Relaxed crystal structures

BiTi7Si8O28 (C2), relaxed in r2SCAN+U:
{"group": "C2", "cell": {"a": 12.353, "b": 8.441, "c": 10.168, "beta": 110.05}, "sites": [["Bi", "2a", 0, 0, 0], ["Ti", "2a", 0, 0.4022, 0], ["Ti", "2b", 0, 0.508, 0.5], ["Ti", "2b", 0, 0.8831, 0.5], ["Ti", "4c", 0.2408, 0.3867, 0.7373], ["Ti", "4c", 0.242, 0.0103, 0.7514], ["Si", "4c", 0.0073, 0.2016, 0.7151], ["Si", "4c", 0.0166, 0.707, 0.22], ["Si", "4c", 0.2387, 0.6943, 0.5358], ["Si", "4c", 0.2499, 0.2132, 0.0394], ["O", "4c", 0.0079, 0.6914, 0.3743], ["O", "4c", 0.0195, 0.2124, 0.88], ["O", "4c", 0.0601, 0.3587, 0.6668], ["O", "4c", 0.0633, 0.5492, 0.1658], ["O", "4c", 0.0638, 0.0416, 0.6736], ["O", "4c", 0.0907, 0.8639, 0.2116], ["O", "4c", 0.1121, 0.7492, 0.8875], ["O", "4c", 0.1291, 0.1995, 0.3638], ["O", "4c", 0.1767, 0.8522, 0.5725], ["O", "4c", 0.1809, 0.5333, 0.571], ["O", "4c", 0.1867, 0.3653, 0.0851], ["O", "4c", 0.2105, 0.0523, 0.0971], ["O", "4c", 0.235, 0.2057, 0.8736], ["O", "4c", 0.244, 0.686, 0.3782]]}

HfTi7Si8O28 (C2), relaxed in r2SCAN+U:
{"group": "C2", "cell": {"a": 12.37, "b": 8.465, "c": 10.109, "beta": 110.61}, "sites": [["Hf", "2a", 0, 0, 0], ["Ti", "2a", 0, 0.3827, 0], ["Ti", "2b", 0, 0.5063, 0.5], ["Ti", "2b", 0, 0.8819, 0.5], ["Ti", "4c", 0.2429, 0.3782, 0.7498], ["Ti", "4c", 0.2494, 0.5003, 0.2538], ["Si", "4c", 0.0102, 0.1893, 0.7109], ["Si", "4c", 0.0152, 0.684, 0.218], ["Si", "4c", 0.2378, 0.6932, 0.5349], ["Si", "4c", 0.2444, 0.187, 0.0371], ["O", "4c", 0.015, 0.6934, 0.3783], ["O", "4c", 0.0192, 0.1784, 0.875], ["O", "4c", 0.0654, 0.0338, 0.6651], ["O", "4c", 0.0651, 0.845, 0.1684], ["O", "4c", 0.0666, 0.3493, 0.671], ["O", "4c", 0.0775, 0.528, 0.1862], ["O", "4c", 0.1189, 0.6698, 0.8795], ["O", "4c", 0.1265, 0.1926, 0.3728], ["O", "4c", 0.1804, 0.5345, 0.576], ["O", "4c", 0.1815, 0.8506, 0.5782], ["O", "4c", 0.1856, 0.0276, 0.0804], ["O", "4c", 0.1941, 0.3418, 0.0872], ["O", "4c", 0.2345, 0.1871, 0.8718], ["O", "4c", 0.2361, 0.6984, 0.3732]]}

Ti7RuSi8O28 (P1), relaxed in r2SCAN+U:
{"group": "P1", "cell": {"a": 7.461, "b": 7.459, "c": 10.067, "alpha": 73.82, "beta": 72.16, "gamma": 68.6}, "sites": [["Ru", "1a", 0.576, 0.9315, 0.2504], ["Ti", "1a", 0.9394, 0.5493, 0.2477], ["Ti", "1a", 0.8145, 0.1937, 0.5035], ["Ti", "1a", 0.1902, 0.8074, 0.4951], ["Ti", "1a", 0.0636, 0.446, 0.7527], ["Ti", "1a", 0.4356, 0.0549, 0.7462], ["Ti", "1a", 0.3135, 0.6933, 0.004], ["Ti", "1a", 0.6828, 0.301, -0.0029], ["Si", "1a", 0.7633, 0.7581, 0.5373], ["Si", "1a", 0.9854, 0.989, 0.216], ["Si", "1a", 0.014, 0.0098, 0.7831], ["Si", "1a", 0.2382, 0.2408, 0.4656], ["Si", "1a", 0.2606, 0.2576, 0.0344], ["Si", "1a", 0.4861, 0.4902, 0.7168], ["Si", "1a", 0.5135, 0.5091, 0.2842], ["Si", "1a", 0.7375, 0.7409, 0.9616], ["O", "1a", 0.3656, 0.3872, 0.3785], ["O", "1a", 0.7716, 0.75, 0.3755], ["O", "1a", 0.9816, 0.9856, 0.3786], ["O", "1a", 0.9798, 0.6596, 0.5761], ["O", "1a", 0.767, 0.0889, 0.1756], ["O", "1a", 0.094, 0.7764, 0.1679], ["O", "1a", 0.6574, 0.9738, 0.5821], ["O", "1a", 0.6244, 0.6268, 0.633], ["O", "1a", 0.0232, 0.0143, 0.6186], ["O", "1a", 0.2291, 0.2376, 0.6303], ["O", "1a", 0.227, 0.9075, 0.8272], ["O", "1a", 0.0228, 0.3387, 0.4238], ["O", "1a", 0.3517, 0.0265, 0.4218], ["O", "1a", 0.9036, 0.2218, 0.8332], ["O", "1a", 0.8736, 0.8756, 0.8685], ["O", "1a", 0.2689, 0.2628, 0.8698], ["O", "1a", 0.4778, 0.4834, 0.8816], ["O", "1a", 0.4756, 0.1531, 0.0743], ["O", "1a", 0.2731, 0.5928, 0.6729], ["O", "1a", 0.5948, 0.2778, 0.6673], ["O", "1a", 0.1566, 0.4715, 0.0828], ["O", "1a", 0.1118, 0.1324, 0.1215], ["O", "1a", 0.521, 0.5104, 0.1209], ["O", "1a", 0.7424, 0.735, 0.1241], ["O", "1a", 0.7279, 0.4057, 0.3257], ["O", "1a", 0.5208, 0.8404, 0.9239], ["O", "1a", 0.844, 0.5258, 0.917], ["O", "1a", 0.41, 0.7274, 0.3268]]}

BiTi7Si8O28 (C2), relaxed in HSE06:
{"group": "C2", "cell": {"a": 12.298, "b": 8.473, "c": 10.14, "beta": 110.32}, "sites": [["Bi", "2a", 0, 0, 0], ["Ti", "2a", 0, 0.3986, 0], ["Ti", "2b", 0, 0.5075, 0.5], ["Ti", "2b", 0, 0.8812, 0.5], ["Ti", "4c", 0.241, 0.3819, 0.7394], ["Ti", "4c", 0.2437, 0.0095, 0.7516], ["Si", "4c", 0.0089, 0.1985, 0.7146], ["Si", "4c", 0.0182, 0.7039, 0.2215], ["Si", "4c", 0.2375, 0.6935, 0.5363], ["Si", "4c", 0.2494, 0.2101, 0.0405], ["O", "4c", 0.0113, 0.6927, 0.3774], ["O", "4c", 0.0197, 0.2108, 0.8796], ["O", "4c", 0.0631, 0.3531, 0.6655], ["O", "4c", 0.0641, 0.5457, 0.1669], ["O", "4c", 0.0653, 0.0387, 0.674], ["O", "4c", 0.091, 0.8604, 0.2096], ["O", "4c", 0.112, 0.7439, 0.8853], ["O", "4c", 0.1283, 0.1961, 0.3656], ["O", "4c", 0.1779, 0.5356, 0.5736], ["O", "4c", 0.1783, 0.8523, 0.5748], ["O", "4c", 0.1859, 0.3625, 0.0848], ["O", "4c", 0.2097, 0.0498, 0.0979], ["O", "4c", 0.2346, 0.2017, 0.8741], ["O", "4c", 0.2419, 0.6848, 0.378]]}

YTi7Si8O28 (P1), relaxed in r2SCAN+U:
{"group": "P1", "cell": {"a": 7.496, "b": 7.485, "c": 10.106, "alpha": 74.17, "beta": 72.67, "gamma": 68.51}, "sites": [["Y", "1a", 0.5506, 0.9597, 0.2509], ["Ti", "1a", 0.936, 0.552, 0.2472], ["Ti", "1a", 0.8119, 0.1948, 0.505], ["Ti", "1a", 0.1773, 0.8029, 0.5042], ["Ti", "1a", 0.0643, 0.4468, 0.7527], ["Ti", "1a", 0.4353, 0.0571, 0.7459], ["Ti", "1a", 0.3158, 0.6996, 0.0024], ["Ti", "1a", 0.6943, 0.318, -0.0112], ["Si", "1a", 0.7613, 0.7585, 0.5353], ["Si", "1a", 1.0045, 0.9917, 0.2123], ["Si", "1a", 0.0098, 0.0122, 0.7873], ["Si", "1a", 0.2362, 0.2312, 0.4693], ["Si", "1a", 0.2714, 0.2589, 0.0321], ["Si", "1a", 0.4852, 0.4949, 0.7136], ["Si", "1a", 0.5126, 0.4913, 0.2869], ["Si", "1a", 0.7389, 0.7439, 0.9644], ["O", "1a", 0.4046, 0.3215, 0.3587], ["O", "1a", 0.7782, 0.7614, 0.3708], ["O", "1a", 0.9795, 0.9882, 0.3794], ["O", "1a", 0.9718, 0.6589, 0.5813], ["O", "1a", 0.8033, 0.1084, 0.1572], ["O", "1a", 0.0997, 0.7766, 0.1648], ["O", "1a", 0.6524, 0.9728, 0.5822], ["O", "1a", 0.6221, 0.6255, 0.619], ["O", "1a", 0.0046, 0.0137, 0.6281], ["O", "1a", 0.2355, 0.2479, 0.6257], ["O", "1a", 0.2272, 0.9138, 0.8246], ["O", "1a", 0.0251, 0.3409, 0.4246], ["O", "1a", 0.3246, 0.0062, 0.4447], ["O", "1a", 0.9088, 0.2305, 0.8265], ["O", "1a", 0.875, 0.8807, 0.8846], ["O", "1a", 0.2619, 0.2594, 0.8741], ["O", "1a", 0.4782, 0.499, 0.8751], ["O", "1a", 0.4953, 0.1749, 0.0559], ["O", "1a", 0.2679, 0.5927, 0.6775], ["O", "1a", 0.5904, 0.2794, 0.6686], ["O", "1a", 0.1518, 0.4664, 0.0851], ["O", "1a", 0.1788, 0.0933, 0.1394], ["O", "1a", 0.5191, 0.5126, 0.1206], ["O", "1a", 0.7318, 0.7267, 0.1289], ["O", "1a", 0.7281, 0.4046, 0.3283], ["O", "1a", 0.5243, 0.8454, 0.9229], ["O", "1a", 0.8454, 0.5343, 0.9121], ["O", "1a", 0.392, 0.6944, 0.345]]}

InTi7Si8O28 (C2), relaxed in r2SCAN+U:
{"group": "C2", "cell": {"a": 12.365, "b": 8.411, "c": 10.103, "beta": 110.71}, "sites": [["In", "2a", 0, 0, 0], ["Ti", "2a", 0, 0.3857, 0], ["Ti", "2b", 0, 0.5115, 0.5], ["Ti", "2b", 0, 0.8873, 0.5], ["Ti", "4c", 0.2424, 0.3869, 0.7486], ["Ti", "4c", 0.248, 0.5053, 0.2534], ["Si", "4c", 0.0101, 0.1948, 0.7143], ["Si", "4c", 0.0134, 0.6992, 0.2147], ["Si", "4c", 0.2385, 0.698, 0.5347], ["Si", "4c", 0.2419, 0.1996, 0.0337], ["O", "4c", 0.013, 0.7003, 0.3752], ["O", "4c", 0.0188, 0.199, 0.8788], ["O", "4c", 0.0632, 0.0343, 0.6703], ["O", "4c", 0.0649, 0.354, 0.6689], ["O", "4c", 0.0674, 0.5372, 0.1736], ["O", "4c", 0.0751, 0.8561, 0.1786], ["O", "4c", 0.1203, 0.7142, 0.8849], ["O", "4c", 0.1267, 0.1948, 0.3706], ["O", "4c", 0.1782, 0.5405, 0.5737], ["O", "4c", 0.1818, 0.3554, 0.0765], ["O", "4c", 0.1854, 0.8594, 0.5789], ["O", "4c", 0.1965, 0.0386, 0.0874], ["O", "4c", 0.2325, 0.1916, 0.8685], ["O", "4c", 0.2366, 0.6997, 0.373]]}

MnTi7Si8O28 (P1), relaxed in r2SCAN+U:
{"group": "P1", "cell": {"a": 7.471, "b": 7.487, "c": 10.041, "alpha": 72.88, "beta": 73.41, "gamma": 67.95}, "sites": [["Mn", "1a", 0.5236, 0.9221, 0.2545], ["Ti", "1a", 0.9437, 0.5669, 0.2513], ["Ti", "1a", 0.7985, 0.1867, 0.4962], ["Ti", "1a", 0.1757, 0.8077, 0.5071], ["Ti", "1a", 0.0622, 0.4427, 0.7526], ["Ti", "1a", 0.4348, 0.0599, 0.7469], ["Ti", "1a", 0.3154, 0.6886, -0.0018], ["Ti", "1a", 0.7022, 0.3116, -0.0025], ["Si", "1a", 0.7537, 0.7637, 0.5293], ["Si", "1a", 1.0281, 0.991, 0.2059], ["Si", "1a", 0.0033, 0.0133, 0.7857], ["Si", "1a", 0.241, 0.2252, 0.4646], ["Si", "1a", 0.2916, 0.2521, 0.0344], ["Si", "1a", 0.4885, 0.4889, 0.7128], ["Si", "1a", 0.5107, 0.4878, 0.2899], ["Si", "1a", 0.7393, 0.7376, 0.9663], ["O", "1a", 0.4125, 0.3147, 0.3642], ["O", "1a", 0.7621, 0.7775, 0.3646], ["O", "1a", 0.9834, 0.9843, 0.3739], ["O", "1a", 0.9664, 0.6604, 0.5798], ["O", "1a", 0.8475, 0.1445, 0.1292], ["O", "1a", 0.0955, 0.7789, 0.1605], ["O", "1a", 0.6509, 0.9769, 0.5783], ["O", "1a", 0.6159, 0.6286, 0.6171], ["O", "1a", -0.0023, 0.0266, 0.6231], ["O", "1a", 0.2272, 0.2441, 0.6258], ["O", "1a", 0.2225, 0.9135, 0.8253], ["O", "1a", 0.0345, 0.349, 0.4102], ["O", "1a", 0.3251, -0.0007, 0.4423], ["O", "1a", 0.8956, 0.2292, 0.8297], ["O", "1a", 0.8775, 0.8698, 0.877], ["O", "1a", 0.2647, 0.2538, 0.8791], ["O", "1a", 0.4924, 0.485, 0.8755], ["O", "1a", 0.5213, 0.1629, 0.0594], ["O", "1a", 0.2646, 0.5894, 0.6813], ["O", "1a", 0.5851, 0.2731, 0.673], ["O", "1a", 0.1729, 0.4631, 0.081], ["O", "1a", 0.2152, 0.0745, 0.1449], ["O", "1a", 0.5292, 0.503, 0.1191], ["O", "1a", 0.737, 0.7212, 0.1299], ["O", "1a", 0.725, 0.4026, 0.3359], ["O", "1a", 0.5231, 0.8379, 0.9224], ["O", "1a", 0.8424, 0.525, 0.9161], ["O", "1a", 0.3796, 0.6896, 0.3413]]}

RhTi7Si8O28 (C2), relaxed in r2SCAN+U:
{"group": "C2", "cell": {"a": 12.254, "b": 8.418, "c": 10.064, "beta": 110.76}, "sites": [["Rh", "2a", 0, 0, 0], ["Ti", "2a", 0, 0.3717, 0], ["Ti", "2b", 0, 0.4831, 0.5], ["Ti", "2b", 0, 0.8647, 0.5], ["Ti", "4c", 0.2444, 0.868, 0.25], ["Ti", "4c", 0.2495, 0.9876, 0.7524], ["Si", "4c", 0.0098, 0.6768, 0.2156], ["Si", "4c", 0.0109, 0.176, 0.7127], ["Si", "4c", 0.2366, 0.1763, 0.0331], ["Si", "4c", 0.2368, 0.6753, 0.5325], ["O", "4c", 0.0088, 0.183, 0.8743], ["O", "4c", 0.0166, 0.6747, 0.3804], ["O", "4c", 0.0623, 0.8399, 0.174], ["O", "4c", 0.0667, 0.3351, 0.6706], ["O", "4c", 0.0675, 0.5206, 0.1695], ["O", "4c", 0.0696, 0.0168, 0.6737], ["O", "4c", 0.1249, 0.1712, 0.3831], ["O", "4c", 0.1279, 0.6676, 0.8712], ["O", "4c", 0.1799, 0.0139, 0.0709], ["O", "4c", 0.1818, 0.3351, 0.0788], ["O", "4c", 0.1828, 0.8346, 0.5781], ["O", "4c", 0.184, 0.5162, 0.5815], ["O", "4c", 0.2301, 0.6751, 0.3681], ["O", "4c", 0.2339, 0.1814, 0.8706]]}

Ti7VSi8O28 (C2), relaxed in r2SCAN+U:
{"group": "C2", "cell": {"a": 12.255, "b": 8.418, "c": 10.067, "beta": 110.99}, "sites": [["Ti", "2a", 0, 0, 0], ["Ti", "2a", 0, 0.379, 0], ["Ti", "2b", 0, 0.8775, 0.5], ["Ti", "4c", 0.2484, 0.3797, 0.7474], ["Ti", "4c", 0.2489, 0, 0.7506], ["V", "2b", 0, 0.5034, 0.5], ["Si", "4c", 0.0111, 0.1885, 0.7149], ["Si", "4c", 0.0124, 0.6889, 0.215], ["Si", "4c", 0.2365, 0.6876, 0.5336], ["Si", "4c", 0.2372, 0.1897, 0.0332], ["O", "4c", 0.015, 0.6868, 0.378], ["O", "4c", 0.0172, 0.1896, 0.8793], ["O", "4c", 0.063, 0.3485, 0.6677], ["O", "4c", 0.068, 0.0295, 0.6718], ["O", "4c", 0.0684, 0.5303, 0.1712], ["O", "4c", 0.069, 0.8487, 0.1734], ["O", "4c", 0.1247, 0.6898, 0.8779], ["O", "4c", 0.1271, 0.1803, 0.3721], ["O", "4c", 0.1785, 0.5292, 0.5756], ["O", "4c", 0.1817, 0.8474, 0.5771], ["O", "4c", 0.1825, 0.0303, 0.0779], ["O", "4c", 0.1827, 0.3486, 0.079], ["O", "4c", 0.2318, 0.1916, 0.8692], ["O", "4c", 0.2341, 0.6886, 0.3712]]}

YTi7Si8O28 (C2), relaxed in HSE06:
{"group": "C2", "cell": {"a": 12.363, "b": 8.431, "c": 10.088, "beta": 110.55}, "sites": [["Y", "2a", 0, 0, 0], ["Ti", "2a", 0, 0.3942, 0], ["Ti", "2b", 0, 0.5119, 0.5], ["Ti", "2b", 0, 0.8907, 0.5], ["Ti", "4c", 0.2426, 0.3893, 0.7425], ["Ti", "4c", 0.2477, 0.0113, 0.7489], ["Si", "4c", 0.0101, 0.2024, 0.7143], ["Si", "4c", 0.0164, 0.7058, 0.2189], ["Si", "4c", 0.2389, 0.6995, 0.5368], ["Si", "4c", 0.2472, 0.2103, 0.0373], ["O", "4c", 0.011, 0.6999, 0.3769], ["O", "4c", 0.0209, 0.2089, 0.8791], ["O", "4c", 0.0633, 0.3588, 0.6648], ["O", "4c", 0.0642, 0.0423, 0.6698], ["O", "4c", 0.0636, 0.5442, 0.1695], ["O", "4c", 0.0845, 0.8613, 0.193], ["O", "4c", 0.114, 0.7416, 0.8889], ["O", "4c", 0.1267, 0.2006, 0.368], ["O", "4c", 0.1805, 0.541, 0.5758], ["O", "4c", 0.182, 0.8585, 0.5787], ["O", "4c", 0.1859, 0.3638, 0.0824], ["O", "4c", 0.2052, 0.0499, 0.0936], ["O", "4c", 0.2336, 0.2019, 0.8702], ["O", "4c", 0.2386, 0.6947, 0.3758]]}
